Relaxed structures: I-42d SiO2(001) on Pm-3m BaZrO3(100)

4 cells of SiO2(001) on 5 of BaZrO3(100), with [100] along [012]; the film is strained by −4.0% and −4.0% in the plane and +2.1% along its normal. The learned potential PET-MAD placed the film on the substrate, for up to three pairs of terminations. DFT then relaxed up to 6 Å on each side of the interface, with the rest of the substrate held and the rest of the film rigid, and the same atoms of each slab alone.

The interface (25 Ba, 155 O, 40 Si and 25 Zr atoms), relaxed in r2SCAN+rVV10:
245
Lattice="4.1947 8.3894 0 -8.3894 4.1947 0 0 0 53.76" pbc="T T F"
O -2.106 2.092 7.446
O -6.301 6.287 7.446
O -2.106 6.287 7.446
O 2.089 6.287 7.446
O -2.106 10.481 7.446
Ba -8.383 4.197 7.596
Ba -4.188 4.197 7.596
Ba 0.007 4.197 7.596
Ba -4.188 8.392 7.596
Ba 0.007 8.392 7.596
Zr -2.097 2.097 9.487
O -0.001 2.091 9.513
O -6.294 4.192 9.513
O -2.1 4.192 9.513
O 2.095 4.192 9.513
Zr -6.291 6.291 9.487
O -4.196 6.285 9.513
Zr -2.097 6.291 9.487
O -0.001 6.285 9.513
Zr 2.098 6.291 9.487
O -2.1 8.387 9.513
O 2.095 8.387 9.513
O -4.196 10.48 9.513
Zr -2.097 10.486 9.487
O -0.001 10.48 9.513
O -2.098 2.096 11.638
O -6.293 6.29 11.638
O -2.098 6.29 11.638
O 2.097 6.29 11.638
O -2.098 10.485 11.638
Ba 0 -0.001 11.661
Ba -4.195 4.194 11.661
Ba 0 4.194 11.661
Ba -4.194 8.389 11.661
Ba 0 8.389 11.661
O -4.195 2.097 13.728
Zr -2.097 2.097 13.728
O 0 2.097 13.728
O -6.292 4.195 13.728
O -2.097 4.195 13.728
O 2.097 4.195 13.728
Zr -6.292 6.292 13.728
O -4.195 6.292 13.728
Zr -2.097 6.292 13.728
O 0 6.292 13.728
Zr 2.097 6.292 13.728
O -2.097 8.389 13.728
O 2.097 8.389 13.728
O -4.195 10.487 13.728
Zr -2.097 10.487 13.728
Ba 0 0 15.825
O -2.097 2.097 15.825
Ba -4.195 4.195 15.825
Ba 0 4.195 15.825
O -6.292 6.292 15.825
O -2.097 6.292 15.825
O 2.097 6.292 15.825
Ba -4.195 8.389 15.825
Ba 0 8.389 15.825
O -2.097 10.487 15.825
O -4.195 2.097 17.922
Zr -2.097 2.097 17.922
O 0 2.097 17.922
O -6.292 4.195 17.922
O -2.097 4.195 17.922
O 2.097 4.195 17.922
Zr -6.292 6.292 17.922
O -4.195 6.292 17.922
Zr -2.097 6.292 17.922
O 0 6.292 17.922
Zr 2.097 6.292 17.922
O -2.097 8.389 17.922
O 2.097 8.389 17.922
O -4.195 10.487 17.922
Zr -2.097 10.487 17.922
Ba 0 0 20.02
O -2.097 2.097 20.02
Ba -4.195 4.195 20.02
Ba 0 4.195 20.02
O -6.292 6.292 20.02
O -2.097 6.292 20.02
O 2.097 6.292 20.02
Ba -4.195 8.389 20.02
Ba 0 8.389 20.02
O -2.097 10.487 20.02
O -6.287 4.191 22.029
O 0.003 6.295 21.994
Zr -2.093 2.099 22.114
O 0.015 2.117 22.105
O -2.11 4.205 22.097
Zr -6.277 6.272 22.121
O -4.166 6.304 22.146
Zr -2.075 6.287 22.096
Zr 2.08 6.293 22.094
O 2.12 8.383 22.109
Zr -2.102 10.501 22.129
O -0.006 10.46 22.104
O -6.271 8.382 22.16
O -2.105 8.394 22.155
O -4.213 10.476 22.153
O -2.098 2.129 24.171
Ba -0.04 4.12 24.19
Ba -8.367 4.235 24.228
O -6.259 6.105 24.218
O 1.846 6.327 24.229
Ba -4.191 8.385 24.162
Ba 0.04 8.459 24.179
O -2.088 10.642 24.243
Ba -4.207 4.117 24.257
O -1.822 6.279 24.25
O 2.066 4.247 26.005
O -4.147 6.299 25.969
O -4.197 10.464 26.017
O 0.049 2.081 26.06
O -2.005 8.31 26.141
O 2.092 8.366 26.096
O -0.009 10.485 26.139
O -2.033 4.228 26.176
Zr -2.239 6.227 26.199
Zr 2.235 6.327 26.177
Zr -2.1 2.054 26.306
Zr -6.347 6.454 26.273
Zr -2.047 10.263 26.336
O -6.201 4.299 26.861
O 0.225 6.264 27.219
O -1.859 2.154 28.308
O -5.722 6.713 28.278
O -2.482 10.669 28.334
Si -6.378 3.847 28.413
Si -0.171 5.97 28.739
O -0.356 4.375 28.984
O -1.563 6.838 29.016
O -7.512 4.808 29.154
O -5.503 9.177 29.318
Si -1.38 3.177 29.391
O -5.108 4.056 29.416
Si -5.31 7.565 29.492
O 0.87 6.47 29.911
O -2.617 3.926 30.08
O -3.883 7.33 30.2
Si -2.27 7.284 30.422
Si 0.692 1.442 30.486
Si 2.305 5.987 30.459
O -0.635 2.322 30.585
Si -4.106 3.611 30.561
O -6.567 6.991 30.721
O 3.12 7.302 30.881
O -4.176 2.088 31.099
O -1.783 8.644 31.147
O -1.919 6.09 31.457
O -7.657 4.699 31.812
O -4.274 4.653 31.811
O 2.374 5.031 31.796
Si -0.827 9.544 32.102
Si 1.623 3.683 32.213
Si 3.728 7.883 32.269
Si -2.975 5.383 32.442
O 0.299 4.253 32.903
O 0.081 8.6 33.074
O -1.605 10.564 33.099
O -6.236 6.718 33.174
O 2.663 8.673 33.177
O -4.153 10.833 33.161
O -3.577 6.611 33.304
O -2.202 4.351 33.387
Si -0.758 4.414 34.105
Si -4.953 6.512 34.105
Si 1.339 8.609 34.105
Si -2.856 10.706 34.105
O -2.867 1.536 35.038
O -0.748 3.098 35.036
O -7.062 3.633 35.038
O -4.942 5.195 35.036
O -0.77 5.73 35.038
O 1.35 7.292 35.036
O -4.965 7.828 35.038
O -2.845 9.389 35.036
Si -1.807 2.317 35.969
Si -6.002 4.414 35.969
Si 0.291 6.512 35.969
Si -3.904 8.609 35.969
O -1.026 1.256 36.9
O -5.221 3.354 36.9
O -2.587 3.377 36.901
O -6.782 5.474 36.901
O 1.072 5.451 36.9
O -3.123 7.549 36.9
O -0.49 7.572 36.901
O -4.684 9.669 36.901
Si 0.29 1.268 37.832
Si -3.904 3.366 37.832
Si 2.388 5.463 37.832
Si -1.807 7.56 37.832
O -3.894 2.049 38.763
O 0.279 2.584 38.765
O -8.088 4.146 38.763
O -3.916 4.682 38.765
O -1.796 6.244 38.763
O 2.376 6.779 38.765
O -5.991 8.341 38.763
O -1.819 8.876 38.765
Si 1.339 3.366 39.696
Si -2.856 5.463 39.696
Si 3.437 7.56 39.696
Si -0.758 9.658 39.696
O -2.064 4.409 40.63
O 0.57 4.422 40.639
O -6.259 6.507 40.63
O -3.624 6.519 40.639
O 0.033 8.604 40.63
O 2.668 8.617 40.639
O -4.162 10.701 40.63
O -1.527 10.714 40.639
Si -0.748 4.521 41.556
Si -4.943 6.618 41.556
Si 1.349 8.715 41.556
Si -2.845 10.813 41.556
O -2.834 1.741 42.328
O -7.029 3.838 42.328
O -0.737 5.936 42.328
O -4.932 8.033 42.328
O -0.768 3.342 42.663
O -4.963 5.439 42.663
O 1.329 7.537 42.663
O -2.865 9.634 42.663
Si -1.897 2.484 43.419
Si -6.092 4.582 43.419
Si 0.2 6.679 43.419
Si -3.994 8.776 43.419
O -2.873 3.409 44.318
O -7.068 5.506 44.318
O -0.776 7.604 44.318
O -4.97 9.701 44.318
O -1.238 1.392 44.397
O -5.432 3.489 44.397
O 0.86 5.586 44.397
O -3.335 7.684 44.397
Si 0.033 0.76 45.128
Si -4.162 2.858 45.128
Si 2.13 4.955 45.128
Si -2.065 7.052 45.128
O -2.109 5.986 46.192
O -6.303 8.083 46.192
O -0.011 10.181 46.192
O -4.206 12.278 46.192

The strained slab of I-42d SiO2(001) alone (80 O and 40 Si atoms), relaxed in r2SCAN+rVV10:
120
Lattice="4.1947 8.3894 0 -8.3894 4.1947 0 0 0 32" pbc="T T F"
O -4.037 8.803 6.528
O -3.121 2.594 6.959
O -0.814 4.213 7.285
Si -1.808 2.93 7.628
Si -4.06 9.312 7.953
O -3.051 10.728 8.196
O -0.997 1.75 8.415
O -1.494 6.727 8.369
Si -6.401 3.574 8.506
Si -0.972 5.212 8.543
O -5.462 9.89 8.63
O -6.965 5.042 8.672
O -4.871 3.509 8.816
O -2.201 4.065 9.198
O -3.463 8.326 9.175
O 0.364 5.256 9.422
Si 0.066 1.289 9.505
Si -2.037 7.74 9.558
Si 1.925 5.479 9.834
Si -3.68 3.725 9.892
O -1.179 9.023 10.102
O 3.976 8.324 10.342
O 0.285 2.483 10.553
O -4.043 5.05 10.729
O -6.066 8.342 10.679
O -1.942 6.682 10.803
O -3.691 2.427 10.851
O 1.974 6.735 10.87
Si -0.664 9.807 11.422
Si 1.244 3.326 11.536
Si 3.168 7.584 11.536
Si -2.927 5.773 11.66
O -1.734 10.684 12.304
O 0.42 4.379 12.445
O -0.061 8.714 12.444
O -4.279 10.832 12.445
O -2.172 4.588 12.452
O -6.366 6.47 12.476
O 2.561 8.729 12.5
O -3.678 6.766 12.643
Si -0.871 4.496 13.402
Si -5.065 6.593 13.402
Si 1.227 8.69 13.402
Si -2.968 10.788 13.402
O -2.98 1.617 14.334
O -0.86 3.179 14.333
O -7.174 3.714 14.334
O -5.055 5.276 14.333
O -0.882 5.812 14.334
O 1.237 7.374 14.333
O -5.077 7.909 14.334
O -2.957 9.471 14.333
Si -1.919 2.398 15.265
Si -6.114 4.496 15.265
Si 0.178 6.593 15.265
Si -4.017 8.691 15.265
O -1.138 1.338 16.196
O -5.333 3.435 16.196
O -2.699 3.458 16.198
O 0.959 5.533 16.196
O -6.894 5.556 16.198
O -3.236 7.63 16.196
O -0.602 7.653 16.198
O -4.797 9.751 16.198
Si 0.178 1.35 17.128
Si -4.017 3.447 17.128
Si 2.275 5.544 17.128
Si -1.919 7.642 17.128
O -4.006 2.13 18.06
O 0.166 2.666 18.061
O -8.201 4.228 18.06
O -4.028 4.763 18.061
O -1.909 6.325 18.06
O 2.264 6.86 18.061
O -6.103 8.422 18.06
O -1.931 8.958 18.061
Si 1.227 3.447 18.992
Si -2.968 5.544 18.992
Si 3.324 7.642 18.992
Si -0.871 9.739 18.992
O -2.177 4.491 19.927
O 0.458 4.503 19.936
O -6.372 6.588 19.927
O -3.737 6.601 19.936
O -0.079 8.685 19.927
O 2.555 8.698 19.936
O -4.274 10.783 19.927
O -1.639 10.796 19.936
Si -0.86 4.602 20.853
Si -5.055 6.699 20.853
Si 1.237 8.797 20.853
Si -2.958 10.894 20.853
O -2.947 1.822 21.625
O -7.141 3.92 21.625
O -0.849 6.017 21.625
O -5.044 8.114 21.625
O -0.88 3.423 21.959
O -5.075 5.521 21.959
O 1.217 7.618 21.959
O -2.978 9.715 21.959
Si -2.009 2.566 22.716
Si -6.204 4.663 22.716
Si 0.088 6.761 22.716
Si -4.107 8.858 22.716
O -2.985 3.49 23.614
O -7.18 5.588 23.614
O -0.888 7.685 23.614
O -5.083 9.782 23.614
O -1.35 1.473 23.694
O -5.545 3.57 23.694
O 0.748 5.668 23.694
O -3.447 7.765 23.694
Si -0.08 0.842 24.424
Si -4.275 2.939 24.424
Si 2.018 5.036 24.424
Si -2.177 7.134 24.424
O 1.974 3.97 25.489
O -2.221 6.067 25.489
O 4.071 8.165 25.489
O -0.124 10.262 25.489

The interface (25 Ba, 155 O, 40 Si and 25 Zr atoms), relaxed in r2SCAN+rVV10:
245
Lattice="4.1947 8.3894 0 -8.3894 4.1947 0 0 0 53.76" pbc="T T F"
Zr -2.099 2.093 7.323
O 0.002 2.095 7.295
O -6.289 4.192 7.296
O -2.094 4.192 7.296
Zr -6.294 6.288 7.323
O -4.192 6.289 7.295
Zr -2.099 6.288 7.323
O 0.002 6.289 7.295
Zr 2.096 6.288 7.323
O -6.289 8.387 7.296
O -2.094 8.387 7.296
O 2.101 8.387 7.296
O -4.192 10.484 7.295
Zr -2.099 10.483 7.323
O 0.002 10.484 7.295
Ba -4.197 4.192 9.23
Ba -0.002 4.192 9.23
Ba -4.197 8.387 9.23
Ba -0.002 8.387 9.23
Ba 4.193 8.387 9.23
O -2.095 2.096 9.305
O -6.29 6.29 9.305
O -2.095 6.29 9.305
O 2.1 6.291 9.305
O -2.095 10.485 9.305
Zr -2.1 2.096 11.425
O 0.001 2.095 11.416
O -6.289 4.194 11.418
O -2.094 4.194 11.418
Zr -6.294 6.291 11.425
O -4.193 6.289 11.416
Zr -2.1 6.291 11.425
O 0.001 6.289 11.416
Zr 2.095 6.291 11.425
O -6.289 8.388 11.418
O -2.094 8.388 11.418
O 2.1 8.388 11.418
O -4.193 10.484 11.416
Zr -2.1 10.486 11.425
O 0.001 10.484 11.416
Ba 0 0 13.5
O -2.097 2.097 13.5
Ba -4.195 4.195 13.5
Ba 0 4.195 13.5
O -6.292 6.292 13.5
O -2.097 6.292 13.5
O 2.097 6.292 13.5
Ba -4.195 8.389 13.5
Ba 0 8.389 13.5
O -2.097 10.487 13.5
O -4.195 2.097 15.598
Zr -2.097 2.097 15.598
O 0 2.097 15.598
O -6.292 4.195 15.598
O -2.097 4.195 15.598
O 2.097 4.195 15.598
Zr -6.292 6.292 15.598
O -4.195 6.292 15.598
Zr -2.097 6.292 15.598
O 0 6.292 15.598
Zr 2.097 6.292 15.598
O -2.097 8.389 15.598
O 2.097 8.389 15.598
O -4.195 10.487 15.598
Zr -2.097 10.487 15.598
Ba 0 0 17.695
O -2.097 2.097 17.695
Ba -4.195 4.195 17.695
Ba 0 4.195 17.695
O -6.292 6.292 17.695
O -2.097 6.292 17.695
O 2.097 6.292 17.695
Ba -4.195 8.389 17.695
Ba 0 8.389 17.695
O -2.097 10.487 17.695
O -4.195 2.097 19.793
Zr -2.097 2.097 19.793
O 0 2.097 19.793
O -6.292 4.195 19.793
O -2.097 4.195 19.793
O 2.097 4.195 19.793
Zr -6.292 6.292 19.793
O -4.195 6.292 19.793
Zr -2.097 6.292 19.793
O 0 6.292 19.793
Zr 2.097 6.292 19.793
O -2.097 8.389 19.793
O 2.097 8.389 19.793
O -4.195 10.487 19.793
Zr -2.097 10.487 19.793
Ba -4.132 4.16 21.85
O -1.984 2.156 21.86
Ba -0.054 4.258 21.87
O -2.179 6.243 21.882
O 2.147 6.197 21.876
O -6.272 6.266 21.917
Ba 4.152 8.329 21.852
Ba -0.011 8.376 21.907
Ba -4.124 8.451 21.878
O -2.161 10.582 21.872
O -4.154 2.169 23.739
O -2.122 8.42 23.831
O 2.146 8.365 23.831
Zr -6.266 6.282 23.869
O -0.02 6.27 23.872
Zr -2.086 2.086 23.995
Zr 2.097 6.267 24.042
Zr -2.031 10.521 24.047
O 0.06 2.159 24.145
O -2.085 4.201 24.115
Zr -2.122 6.325 24.074
O -4.167 10.492 24.122
O -6.333 4.256 24.238
O -4.244 6.236 24.186
O -6.212 8.325 24.172
O -2.295 1.868 25.97
Ba 0.027 4.262 26.012
O 1.87 6.357 26.012
Ba 0.027 8.316 26.023
Ba 4.019 8.428 25.966
O -1.69 10.303 25.99
Ba -3.973 3.972 26.125
O -2.075 6.58 26.051
Ba -3.994 8.594 26.095
O -6.896 6.292 27.277
O -4.001 10.712 27.686
O -1.791 4.221 27.839
Si -7.083 6.056 28.821
O -0.872 6.65 28.819
Si -1.901 5.294 28.939
Si -3.632 11.285 29.069
O -7.542 4.507 29.183
O -3.469 5.64 29.255
O 0.158 2.814 29.517
O 1.207 8.237 29.604
O -5.8 6.495 29.768
O -2.353 10.537 29.784
Si -0.176 7.449 29.999
O -4.922 10.975 30.108
O -1.313 4.85 30.432
Si -4.528 5.821 30.459
Si 2.248 7.564 30.682
Si -0.469 3.53 30.778
O -1.213 8.332 30.797
Si -2.069 9.687 31.092
O 0.856 6.598 31.224
O -5.118 4.531 31.262
O -1.494 2.549 31.548
O -3.717 6.638 31.599
O -3.461 9.231 31.786
O 0.651 4.058 31.875
O 2.681 8.371 31.977
O -1.178 10.501 32.149
Si 0.715 5.505 32.55
Si -5.392 3.663 32.58
Si -3.544 7.85 32.614
Si -1.445 1.431 32.677
O -6.788 3.904 33.385
O 2.053 5.739 33.421
O -0.554 5.855 33.457
O -2.194 7.831 33.508
O -2.751 1.522 33.594
O -0.128 1.606 33.583
O -4.162 3.834 33.613
O -4.802 7.829 33.61
Si -3.449 2.666 34.462
Si -7.644 4.763 34.462
Si -1.352 6.861 34.462
Si -5.546 8.958 34.462
O -2.389 3.446 35.395
O 1.783 3.982 35.393
O -6.584 5.544 35.395
O -2.412 6.079 35.393
O -0.292 7.641 35.395
O 3.881 8.177 35.393
O -4.487 9.738 35.395
O -0.314 10.274 35.393
Si -2.4 4.764 36.326
Si -6.595 6.861 36.326
Si -0.303 8.958 36.326
Si -4.498 11.056 36.326
O 0.477 2.655 37.257
O -3.717 4.752 37.257
O -1.084 4.776 37.258
O 2.575 6.849 37.257
O -5.279 6.873 37.258
O -1.62 8.947 37.257
O 1.013 8.97 37.258
O -3.182 11.068 37.258
Si -0.303 3.715 38.188
Si -4.498 5.812 38.188
Si 1.794 7.91 38.188
Si -2.4 10.007 38.188
O -1.363 2.933 39.12
O 0.757 4.495 39.121
O -5.558 5.03 39.12
O -3.438 6.592 39.121
O 0.735 7.128 39.12
O 2.854 8.69 39.121
O -3.46 9.225 39.12
O -1.341 10.787 39.121
Si -1.352 1.617 40.053
Si -5.546 3.715 40.053
Si 0.746 5.812 40.053
Si -3.449 7.91 40.053
O -2.669 1.618 40.987
O -0.045 1.636 40.996
O -6.864 3.716 40.987
O -4.24 3.734 40.996
O -0.572 5.813 40.987
O 2.052 5.831 40.996
O -4.767 7.91 40.987
O -2.143 7.928 40.996
Si -3.37 2.738 41.913
Si -7.565 4.835 41.913
Si -1.273 6.933 41.913
Si -5.467 9.03 41.913
O -2.245 3.596 42.685
O -6.44 5.693 42.685
O -0.147 7.791 42.685
O -4.342 9.888 42.685
O 1.991 4.112 43.019
O -2.204 6.21 43.019
O 4.088 8.307 43.019
O -0.106 10.404 43.019
Si -2.212 4.792 43.776
Si -6.407 6.889 43.776
Si -0.115 8.986 43.776
Si -4.31 11.084 43.776
O -0.887 4.566 44.675
O -5.082 6.663 44.675
O 1.21 8.761 44.675
O -2.984 10.858 44.675
O 0.712 2.566 44.754
O -3.482 4.664 44.754
O 2.81 6.761 44.754
O -1.385 8.858 44.754
Si -0.555 3.204 45.485
Si -4.749 5.301 45.485
Si 1.543 7.398 45.485
Si -2.652 9.496 45.485
O -1.382 2.529 46.549
O -5.576 4.626 46.549
O 0.716 6.723 46.549
O -3.479 8.821 46.549
